Relaxed structures: amorphous B37H32C31 at 2.208 g/cm³

A learned potential made each cell by melting and quenching, and DFT then relaxed it at 0 K.

A cell of the glass, at a fixed density (B47C40H41), relaxed in r2SCAN+rVV10:
128
Lattice="9.1835 0 0 0 9.1835 0 0 0 9.1835" pbc="T T T"
C 1.259 8.698 0.239
H 6.727 3.306 0.336
C 0.551 4.997 0.44
H 2.312 8.495 0.422
C 4.848 8.775 0.447
C 5.845 0.708 0.543
H 0.996 1.671 0.486
B 1.977 5.564 0.473
H 6.153 4.864 0.62
C 5.504 7.483 0.693
H 5.185 1.54 0.825
C 4.608 6.285 0.84
H 3.79 1.831 1.003
B 2.955 2.664 1.207
H 4.077 8.935 1.218
H 5.295 2.997 1.333
H 2.73 5.133 1.379
B 3.095 6.403 1.438
H 2.221 1.61 1.526
B 8.35 1.578 1.533
C 5.589 5.286 1.452
H 8.797 8.083 1.481
C 0.522 8.672 1.566
C 6.813 0.623 1.65
B 0.164 4.753 1.88
C 6.431 7.406 1.853
B 4.883 4.035 2.01
H 1.329 8.081 2.095
C 6.597 6.098 2.181
C 0.304 0.779 2.297
C 3.404 3.683 2.279
C 6.977 8.602 2.355
B 1.496 1.845 2.539
B 7.012 1.91 2.649
B 5.599 2.681 2.557
B 8.164 3.253 2.605
B 0.653 3.302 2.671
H 2.714 4.401 2.677
B 7.757 5.373 2.796
C 2.615 6.974 2.876
H 3.133 7.944 2.944
C 0.073 5.898 2.991
B 0.998 7.184 3.083
H 4.825 0.477 3.346
H 9.145 0.514 3.302
B 4.338 3.237 3.424
H 4.417 5.768 3.535
H 2.289 0.264 3.566
B 0.959 4.689 3.608
C 2.614 1.298 3.727
B 4.221 1.514 3.686
C 7.606 4.116 3.835
B 7.272 8.922 3.822
H 0.672 7.94 3.949
C 7.05 1.231 4.076
B 9.002 3.407 4.097
H 5.976 5.396 4.112
H 5.612 7.815 4.236
B 8.552 5.305 4.296
H 6.707 3.869 4.364
C 4.949 5.419 4.421
B 2.707 6.395 4.353
B 5.619 1.069 4.643
C 4.439 4.053 4.787
C 1.953 5.076 4.798
H 7.468 8.12 4.79
H 0.044 1.387 4.871
H 7.585 1.688 4.888
B 1.901 2.288 4.862
H 3.787 8.135 4.937
C 0.352 2.395 5.132
B 2.963 3.978 5.222
B 2.772 0.888 5.328
B 6.089 7.997 5.335
H 5.15 3.51 5.386
H 8.901 7.068 5.357
C 3.436 7.241 5.469
H 0.895 8.896 5.502
C 8.645 6.036 5.613
B 4.798 6.431 5.565
B 4.345 1.237 5.716
B 0.748 5.163 5.914
C 5.712 0.186 5.962
C 1.79 9.155 6.08
H 8.444 0.013 6.17
B 2.906 2.508 6.24
C 6.095 6.787 6.346
B 2.387 7.791 6.428
H 6.856 1.825 6.493
H 7.793 3.171 6.509
B 7.415 5.976 6.546
B 0.01 2.754 6.61
H 6.038 3.771 6.577
H 1.231 6.216 6.919
C 6.697 0.866 6.958
B 1.472 1.063 7.088
C 0.661 4.113 7.112
C 8.143 0.292 7.182
C 4.262 2.065 7.166
B 4.907 0.556 7.26
H 5.858 7.227 7.31
B 2.11 3.658 7.414
B 7.063 3.757 7.384
C 1.674 7.008 7.535
C 9.124 1.42 7.643
B 5.236 3.271 7.667
H 7.685 7.462 7.707
C 7.573 5.185 7.847
H 4.275 7.749 7.836
B 2.722 2.032 7.884
C 4.509 4.548 8.026
C 8.307 8.254 8.079
C 4.257 8.756 8.236
H 3.212 9.032 8.248
B 9.009 4.883 8.265
B 0.637 7.843 8.303
B 6.324 1.411 8.453
C 6.565 2.884 8.544
B 3.058 4.551 8.489
B 4.264 5.849 8.55
B 2.694 6.342 8.465
H 6.936 5.554 8.641
B 1.114 0.916 8.725
C 2.365 3.166 8.952
H 6.164 7.313 9.011
B 0.799 3.508 9.114
H 7.899 8.506 9.06
B 9.023 2.088 9.175

A cell of the glass, at a fixed density (B48C40H42), relaxed in r2SCAN+rVV10:
130
Lattice="9.2185 0 0 0 9.2185 0 0 0 9.2185" pbc="T T T"
C 3.768 2.883 0.131
B 4.598 5.084 0.222
H 8.542 6.735 0.244
C 6.051 5.654 0.293
H 4.796 7.342 0.457
C 5.872 7.166 0.559
C 2.727 8.163 0.567
B 2.835 0.5 0.793
C 0.154 0.253 0.905
H 7.596 3.935 0.859
B 1.307 5.466 0.902
H 0.338 8.418 0.887
C 0.753 2.658 1.039
H 6.548 1.773 1.063
H 5.361 0.642 1.243
H 1.388 3.534 1.163
H 0.087 5.194 1.21
H 6.356 5.201 1.219
B 0.01 6.536 1.169
H 8.428 0.426 1.418
B 1.282 1.209 1.428
B 1.781 7.105 1.353
B 3.554 3.494 1.561
C 3.95 4.982 1.651
H 7.191 8.654 1.721
C 7.498 3.529 1.849
B 6.065 7.921 1.939
C 6.637 2.392 1.958
B 2.5 5.418 2
B 3.624 8.701 1.95
C 5.095 9.178 2.031
B 8.85 2.726 2.066
B 2.603 1.168 2.375
H 4.656 5.301 2.421
C 8.739 7.046 2.555
H 6.922 5.633 2.657
B 7.599 8.031 2.726
C 3.239 2.598 2.777
B 2.389 6.835 2.839
B 7.289 4.506 3.012
C 3.504 7.719 3.145
B 0.962 0.813 3.168
B 0.883 7.483 3.15
C 5.134 0.685 3.313
B 6.16 1.895 3.284
H 1.25 3.759 3.302
C 9.04 1.881 3.353
B 8.063 5.977 3.387
B 7.735 1.212 3.622
B 4.506 2.149 3.615
H 0.827 5.388 3.575
B 6.294 7.515 3.705
B 2.391 3.353 3.828
C 1.746 5.892 3.793
B 2.756 8.978 3.833
C 1.181 8.77 3.987
B 0.372 3.191 4.098
B 4.521 7.352 4.149
B 7.304 8.905 4.236
B 8.292 4.491 4.273
H 3.899 5.292 4.31
B 3.945 0.75 4.372
B 5.455 8.828 4.495
B 6.624 4.181 4.704
B 5.737 2.764 4.757
B 5.829 5.801 4.794
B 7.302 6.404 4.812
C 4.395 6.018 4.961
H 0.69 8.821 4.959
B 4.012 2.357 5.275
C 2.76 3.34 5.331
B 1.972 6.039 5.327
H 8.402 1.803 5.41
B 1.397 2.602 5.406
H 1.283 1.437 5.472
B 0.09 4.134 5.509
C 6.325 0.057 5.59
H 2.29 7.144 5.721
C 7.797 4.26 5.808
C 7.638 8.595 5.806
C 6.418 1.471 5.967
C 7.983 7.133 5.998
B 2.473 4.635 6.243
C 0.881 5.272 6.188
H 4.247 1.579 6.283
C 7.832 1.714 6.338
B 3.54 5.993 6.295
H 3.228 8.58 6.322
B 5.303 2.364 6.442
H 7.707 5.142 6.396
B 0.243 6.763 6.444
C 8.199 0.319 6.8
H 5.304 4.433 6.751
H 1.085 0.562 6.902
H 0.888 2.543 6.855
H 7.54 6.879 6.966
B 8.006 3.127 7.051
H 4.712 8.914 7.144
H 2.364 1.764 7.291
C 3.627 8.913 7.281
C 0.289 0.07 7.449
C 5.377 3.568 7.419
H 6.679 5.68 7.524
C 0.698 7.821 7.508
H 7.49 0.131 7.592
C 0.357 3.219 7.619
B 1.088 4.56 7.592
H 4.979 6.551 7.61
H 1.775 7.829 7.615
H 6.203 7.841 7.731
B 3.16 1.054 7.765
C 3.904 6.454 7.752
C 6.796 3.66 8.029
B 3.19 5 8.036
H 1.722 6.326 8.345
C 6.965 5.132 8.423
H 0.314 7.392 8.432
B 3.389 7.793 8.381
C 4.325 3.811 8.479
H 8.019 5.363 8.598
C 0.012 0.841 8.743
H 8.157 1.117 8.707
C 1.766 5.308 8.682
B 0.433 2.312 8.816
H 7.594 7.986 8.812
C 6.513 8.059 8.753
H 6.777 2.982 8.886
H 6.25 9.105 8.93
H 4.8 1.08 8.997
C 3.776 1.454 9.102

A cell of the glass, at a fixed density (B49C40H41), relaxed in r2SCAN+rVV10:
130
Lattice="9.2473 0 0 0 9.2473 0 0 0 9.2473" pbc="T T T"
B 3.9 7.846 0.033
B 0.964 4.813 0.055
H 6.747 6.143 0.232
B 8.632 4.519 0.464
B 1.872 1.049 0.68
H 3.072 3.167 0.728
B 7.282 2.925 0.814
H 6.742 7.725 0.833
H 1.221 2.016 0.905
B 7.706 5.924 0.864
B 0.157 8.424 0.944
B 5.51 0.329 1.012
B 7.602 0.36 1.106
B 5.362 3.28 1.111
H 6.509 3.913 1.082
B 2.514 7.79 1.11
B 3.618 5.365 1.268
B 1.49 5.824 1.33
B 4.128 6.962 1.369
C 8.912 7.017 1.416
C 1.567 8.992 1.427
C 6.567 8.563 1.483
C 7.425 1.738 1.693
B 0.612 4.378 1.72
B 5.78 1.886 1.908
C 4.545 4.366 1.929
C 2.739 6.474 2.071
H 5.072 6.957 2.073
B 8.207 4.776 2.172
H 5.37 5.046 2.173
H 1.046 3.443 2.309
B 7.824 6.383 2.446
H 3.529 1.373 2.479
B 4.567 0.838 2.645
B 0.251 5.932 2.606
C 1.227 0.381 2.789
H 0.199 0.757 2.784
B 6.007 7.993 2.79
H 1.837 1.266 2.983
B 7.214 2.27 3.089
H 2.89 3.332 3.239
B 3.992 3.784 3.252
C 7.472 3.857 3.272
C 4.824 8.717 3.433
C 5.581 1.929 3.532
C 2.926 6.689 3.612
C 6.824 6.892 3.558
H 8.965 8.345 3.59
H 1.342 8.946 3.604
H 7.248 0.28 3.744
B 6.167 4.392 3.993
B 3.574 8.061 4.04
C 5.166 3.211 4.125
B 4.215 5.926 4.083
C 0.456 6.395 4.113
C 6.834 1.166 4.205
H 3.796 4.74 4.249
C 5.801 5.906 4.176
H 2.679 0.463 4.404
B 5.216 0.583 4.424
B 8.399 4.027 4.353
H 8.959 1.715 4.531
H 1.893 4.029 4.543
C 8.996 7.733 4.488
C 1.843 6.195 4.64
H 9.062 5.675 4.671
C 7.571 7.427 4.786
H 2.829 2.215 4.908
H 1.291 2.336 4.894
H 7.105 1.406 5.213
H 4.942 3.067 5.158
H 7.073 8.289 5.216
C 3.106 9.044 5.167
C 0.28 2.235 5.291
C 1.96 4.79 5.321
C 5.127 6.491 5.366
H 7.542 6.649 5.544
H 1.986 6.862 5.503
C 9.021 3.646 5.609
C 0.389 8.537 5.572
C 4.281 0.658 5.728
B 3.659 2.077 5.737
B 1.843 8.793 5.944
B 3.325 4.603 6.096
B 7.513 3.67 6.166
C 0.786 4.546 6.317
B 4.147 6.022 6.374
H 5.853 5.017 6.491
H 0.308 5.503 6.461
B 5.129 7.471 6.529
C 8.961 0.207 6.573
C 0.275 1.508 6.577
C 3.91 3.281 6.628
C 6.639 2.605 6.743
H 6.861 1.559 6.923
C 6.847 4.891 6.909
B 4.964 9.129 6.919
H 8.585 6.447 7.089
B 0.54 8.156 7.141
H 7.282 5.818 7.205
H 6.277 7.093 7.237
B 5.264 3.137 7.407
B 6.55 8.311 7.472
B 1.247 2.146 7.564
C 1.859 8.874 7.646
B 3.732 6.921 7.729
B 2.8 3.253 7.751
B 7 3.698 7.822
B 1.291 4.034 7.779
H 2.394 6.658 7.832
B 8.212 8.605 7.846
H 2.47 4.514 7.851
C 8.991 7.073 7.858
C 2.082 0.971 8.038
B 5.645 0.069 8.408
B 2.499 7.787 8.447
H 8.711 2.616 8.544
H 5.426 1.972 8.701
H 6.151 8.123 8.668
C 4.954 2.973 8.898
C 8.005 3.371 8.864
H 5.366 5.527 8.883
B 4.206 0.207 8.969
H 9.13 0.982 9.02
C 3.134 1.264 9.008
C 3.463 2.744 9.051
B 4.373 6.095 9.125
C 8.574 0.079 9.229
H 3.353 5.285 9.182
B 9.197 6.239 9.189

A cell of the glass, at a fixed density (B47C40H41), relaxed in r2SCAN+rVV10:
128
Lattice="9.1835 0 0 0 9.1835 0 0 0 9.1835" pbc="T T T"
B 1.935 6.69 0.096
C 4.36 5.226 0.335
C 8.362 0.563 0.407
C 4.76 1.954 0.358
B 6.091 2.674 0.402
B 6.687 4.333 0.421
B 1.506 4.357 0.402
H 5.811 7.676 0.398
C 9.139 2.956 0.467
C 9.112 8.475 0.555
H 8.419 7.627 0.741
B 3.223 4.302 0.955
B 3.438 2.37 1.105
H 4.83 5.862 1.074
B 5.08 8.512 1.09
C 8.601 1.705 1.291
H 6.109 6.71 1.374
C 2.087 7.116 1.559
B 0.388 3.841 1.72
B 0.966 8.236 1.693
B 7.337 5.176 1.902
B 3.426 7.961 1.896
H 0.196 1.369 1.959
H 1.888 1.413 2.04
B 6.445 3.582 1.951
B 1.917 4.618 1.972
B 7.308 2.085 2.159
C 6.733 6.502 2.232
C 6.006 9.028 2.262
H 5.341 3.711 2.362
B 3.141 3.512 2.49
C 2.653 1.968 2.58
H 0.569 2.787 2.561
C 8.654 4.758 2.554
C 1.717 6.014 2.629
H 4.716 5.586 2.653
B 6.819 7.888 2.932
B 4.884 8.102 2.855
C 6.351 1.144 2.983
B 1.625 3.179 3.049
H 5.435 1.726 3.051
B 7.511 3.984 3.241
B 0.246 5.858 3.203
C 0.826 8.685 3.15
H 0.026 7.964 3.344
H 0.377 0.444 3.417
B 5.559 6.506 3.391
C 3.436 8.764 3.396
H 8.591 2.267 3.627
B 4.103 5.76 3.713
C 2.687 6.12 3.722
B 3.149 1.101 3.807
B 2.083 8.22 3.933
B 3.318 4.285 4.008
H 4.579 2.65 4.072
H 8.899 6.475 4.064
H 4.051 8.272 4.2
C 7.247 8.427 4.355
C 6.706 0.679 4.474
H 8.3 8.439 4.554
B 1.287 2.135 4.747
C 8.9 2.15 4.675
B 1.714 3.848 4.666
C 7.186 4.243 4.722
H 0.876 4.682 4.849
C 5.26 5.972 4.831
C 2.178 6.926 4.825
H 7.722 5.192 4.886
B 4.297 1.719 4.95
B 4.573 3.553 5.034
H 1.188 6.603 5.107
H 6.817 7.797 5.135
C 5.433 0.732 5.338
C 7.768 1.43 5.311
C 5.786 4.536 5.26
B 8.151 3.278 5.539
H 5.011 8.916 5.488
B 2.627 1.319 5.61
C 3.108 4.074 5.617
H 8.818 6.839 5.819
H 7.138 2.223 5.89
B 4.617 6.745 6.05
C 3.04 6.865 6.007
H 8.097 0.819 6.148
B 1.956 2.889 6.086
B 3.678 2.673 6.237
H 0.199 8.469 6.161
H 5.703 1.036 6.344
H 5.904 4.551 6.341
B 2.826 5.354 6.586
C 8.991 7.564 6.613
C 2.447 0.255 6.839
H 8.679 4.854 6.832
H 7.011 5.604 6.922
H 6.576 9.17 6.881
H 1.363 0.353 7.027
C 8.718 3.758 6.963
B 2.736 7.917 7.013
H 4.493 2.527 7.193
C 0.999 3.296 7.224
H 0.591 7.134 7.233
B 7.658 7.665 7.376
H 6.417 2.276 7.509
B 1.43 4.871 7.47
C 6.745 6.454 7.532
C 5.279 6.924 7.496
H 3.573 5.126 7.586
H 5.693 4.641 7.823
C 6.887 8.897 7.89
B 2.932 0.704 8.278
B 4.066 6.216 8.309
C 7.048 2.202 8.395
B 8.158 3.288 8.415
C 2.96 7.389 8.434
B 5.49 8.252 8.404
B 4.34 3.058 8.457
C 7.505 0.812 8.594
B 1.109 2.628 8.62
H 7.006 6.201 8.576
C 5.342 4.296 8.787
C 0.981 5.572 8.767
H 0.38 8.238 8.773
B 2.752 3.258 8.907
C 2.314 1.81 9.036
H 7.698 4.582 8.956
H 9.12 5.737 9.03
B 4.594 0.561 9.073
B 3.668 8.507 9.18

A cell of the glass, at a fixed density (B48C40H42), relaxed in r2SCAN+rVV10:
130
Lattice="9.2185 0 0 0 9.2185 0 0 0 9.2185" pbc="T T T"
C 0.333 2.61 0.085
B 3.711 4.361 0.212
B 0.547 1.082 0.304
C 6.296 4.342 0.336
C 3.6 2.838 0.355
H 5.79 0.482 0.494
B 2.367 6.924 0.453
C 2.549 5.323 0.569
C 8.992 4.983 0.707
H 7.853 7.201 0.81
B 2.447 0.655 0.944
B 6.619 2.843 0.918
B 7.562 8.326 0.903
C 3.338 8.362 0.909
B 8.836 3.497 1.141
C 0.949 7.304 1.191
B 8.431 0.5 1.35
H 4.782 6.947 1.263
B 5.783 1.365 1.428
B 4.385 2.163 1.444
B 2.669 2.26 1.546
B 5.96 8.781 1.477
B 1.464 4.669 1.565
H 6.577 6.052 1.645
C 4.634 7.955 1.648
H 0.603 8.273 1.608
H 0.485 0.715 1.659
C 6.157 5.049 1.681
B 0.142 6.113 1.786
H 5.094 5.149 1.918
B 2.203 7.873 1.945
B 7.406 1.616 2.112
C 7.692 3.129 2.085
C 1.749 3.29 2.363
H 3.644 2.015 2.472
H 1.162 5.466 2.486
B 7.481 8.728 2.585
H 0.843 2.746 2.651
C 6.28 0.584 2.76
C 6.819 4.211 2.76
H 4.883 3.389 2.941
C 8.712 6.496 3.123
B 4.234 7.44 3.089
H 7.427 4.889 3.343
C 2.702 7.484 3.325
H 2.391 1.263 3.45
H 2.967 4.654 3.495
H 4.433 9.1 3.481
C 5.758 3.538 3.62
H 6.191 6.411 3.551
H 2.304 6.514 3.638
C 8.031 7.592 3.563
C 2.417 3.732 3.693
C 5.232 0.563 3.811
H 9.073 0.901 3.801
C 5.162 6.496 3.847
H 4.674 1.496 3.871
H 6.078 2.548 3.874
H 8.952 5.79 3.913
H 3.18 3.006 3.977
C 1.973 0.826 4.347
H 7.57 2.541 4.351
B 2.214 8.486 4.457
C 0.548 1.28 4.563
H 7.984 4.226 4.607
C 4.636 5.485 4.561
H 1.071 7.931 4.741
B 0.349 2.791 4.789
C 1.455 3.843 4.852
C 5.221 4.168 4.852
H 3.6 5.623 4.858
C 7.608 7.44 4.944
C 8.11 3.229 4.982
C 5.638 0.212 5.186
H 6.155 1.105 5.56
B 6.478 8.188 5.583
B 2.763 0.956 5.724
H 8.932 5.435 5.712
H 7.853 0.911 5.8
B 1.175 4.999 5.759
B 7.952 6.153 5.836
B 4.333 0.241 6.037
B 9.153 0.782 5.958
B 4.429 3.363 5.991
B 1.502 7.806 5.967
C 2.94 8.628 5.978
B 6.086 3.993 6.287
C 1.809 6.293 6.279
C 7.514 3.133 6.361
C 6.669 5.507 6.436
B 8.188 7.825 6.423
B 1.975 3.508 6.499
B 3.968 1.823 6.624
B 3.228 5.788 6.659
C 0.304 8.641 6.675
B 7.913 1.718 6.823
C 3.34 4.282 6.754
B 5.788 6.719 6.821
H 0.013 1.732 6.877
H 0.945 4.232 6.962
B 2.266 1.938 7.135
B 3.828 8.221 7.158
B 7.599 4.313 7.288
H 1.4 6.195 7.292
B 6.675 8.095 7.263
C 4.243 6.744 7.372
B 4.675 4.053 7.463
B 7.421 6.603 7.515
B 4.671 0.494 7.724
C 6.199 0.181 7.848
H 2.391 8.938 7.978
C 7.268 1.1 8.101
C 0.268 8.731 8.159
B 3.549 1.809 8.35
H 0.302 6.553 8.331
B 1.956 0.876 8.446
H 8.955 2.729 8.4
C 5.008 6.192 8.445
H 2.088 7.251 8.467
H 6.893 2.008 8.636
C 5.087 4.778 8.743
H 7.633 6.275 8.692
H 2.147 5.028 8.79
B 3.39 9.191 8.764
B 8.309 0.194 8.915
B 7.686 4.822 8.889
B 0.814 7.47 8.866
H 1.252 3.112 9.023
H 0.437 5.08 9.075
H 5.546 6.866 9.091

A cell of the glass, at a fixed density (B47C40H41), relaxed in r2SCAN+rVV10:
128
Lattice="9.1835 0 0 0 9.1835 0 0 0 9.1835" pbc="T T T"
C 6.124 6.704 0.028
H 0.393 3.698 0.117
B 8.269 4.116 0.145
B 3.605 7.119 0.117
B 3.185 8.716 0.197
B 5.999 0.752 0.319
B 7.111 7.968 0.305
C 2.876 3.407 0.424
H 8.461 5.271 0.377
H 2.089 5.535 0.572
C 6.36 2.322 0.739
H 1.459 7.629 0.852
H 9.164 8.277 0.945
B 3.322 2.031 1.015
B 1.385 3.347 0.993
C 5.492 5.967 1.177
H 8.566 6.653 1.187
C 8.702 1.692 1.325
C 7.673 2.773 1.29
B 2.642 4.599 1.343
C 8.302 7.715 1.281
H 5.546 2.527 1.436
B 4.31 8.139 1.399
C 4.215 6.489 1.471
C 5.503 9.05 1.568
H 1.362 4.477 1.718
C 0.816 2.247 1.893
B 7.5 4.152 1.909
C 6.001 4.851 1.943
H 8.282 0.94 2.006
H 1.561 0.012 2.165
H 8.548 4.891 2.306
H 1.147 6.725 2.297
C 3.465 1.575 2.479
B 3.259 5.905 2.546
H 3.534 8.365 2.534
B 4.299 0.234 2.624
B 1.885 1.342 2.576
B 8.094 7.941 2.756
H 6.922 1.982 2.915
H 5.268 2.687 2.92
B 5.019 3.907 2.878
B 6.098 9.097 2.997
C 1.869 6.418 3.05
B 3.369 4.366 3.229
H 6.153 6.893 3.179
B 6.471 4.68 3.388
B 1.24 9.033 3.399
B 4.019 2.618 3.495
B 0.945 2.745 3.47
B 8.072 4.82 3.531
C 6.773 7.707 3.525
C 6.689 1.203 3.617
H 2.026 7.291 3.693
H 4.804 9.057 3.742
H 4.041 6.937 3.849
C 0.03 8.274 3.764
C 1.971 3.935 4.037
B 1.232 5.32 3.998
H 5.763 3.931 4.071
H 5.854 1.583 4.208
B 1.529 1.199 4.322
B 4.003 5.836 4.311
H 5.293 5.772 4.299
C 8.964 5.564 4.525
B 8.444 7.065 4.497
C 7.761 1.138 4.637
B 9.053 2.151 4.622
B 9.076 0.291 4.773
H 7.166 3.289 4.99
C 7.094 7.704 5.015
H 3.532 8.498 5.035
C 3.978 2.409 5.073
B 2.835 1.418 5.432
B 2.72 3.475 5.354
H 8.668 5.136 5.488
B 7.455 2.33 5.595
B 5.306 5.735 5.643
H 1.368 8.376 5.747
B 7.574 9.071 5.702
B 3.353 6.38 5.869
C 6.128 7.049 5.938
B 0.951 1.513 6.007
C 3.314 7.984 5.971
H 8.983 9.082 6.01
B 5.19 2.817 6.135
C 9.082 2.665 6.173
H 0.302 3.668 6.239
C 5.783 4.376 6.264
H 8.789 7.151 6.553
B 4.577 7.453 6.602
C 2.057 8.568 6.562
C 2.152 0.931 6.751
C 6.516 1.703 6.801
C 2.612 3.971 6.811
B 2.265 5.493 6.841
H 3.705 4.037 6.976
H 7.342 5.613 6.958
B 6.033 8.023 7.048
C 6.863 0.165 7.099
C 6.865 4.645 7.067
H 4.397 2.615 7.156
B 7.915 2.455 7.348
C 0.084 7.051 7.52
H 4.639 0.278 7.594
C 0.948 5.82 7.598
B 5.393 2.21 7.804
H 0.398 4.901 7.759
B 3.775 6.056 7.774
B 1.25 8.036 7.798
C 2.35 1.566 8.067
H 8.692 1.803 8.141
B 2.587 3.106 8.094
C 7.359 3.727 8.111
H 4.471 5.161 8.109
H 8.487 6.989 8.267
B 4.966 7.265 8.27
C 4.735 0.917 8.459
C 7.265 0.07 8.609
H 0.369 0.197 8.605
H 1.401 1.521 8.608
H 6.765 6.035 8.636
B 2.165 6.124 8.612
C 6.043 3.226 8.761
B 8.562 0.864 9.016
C 3.357 0.995 9.054
H 5.442 4.075 9.072
C 2.028 7.705 9.117
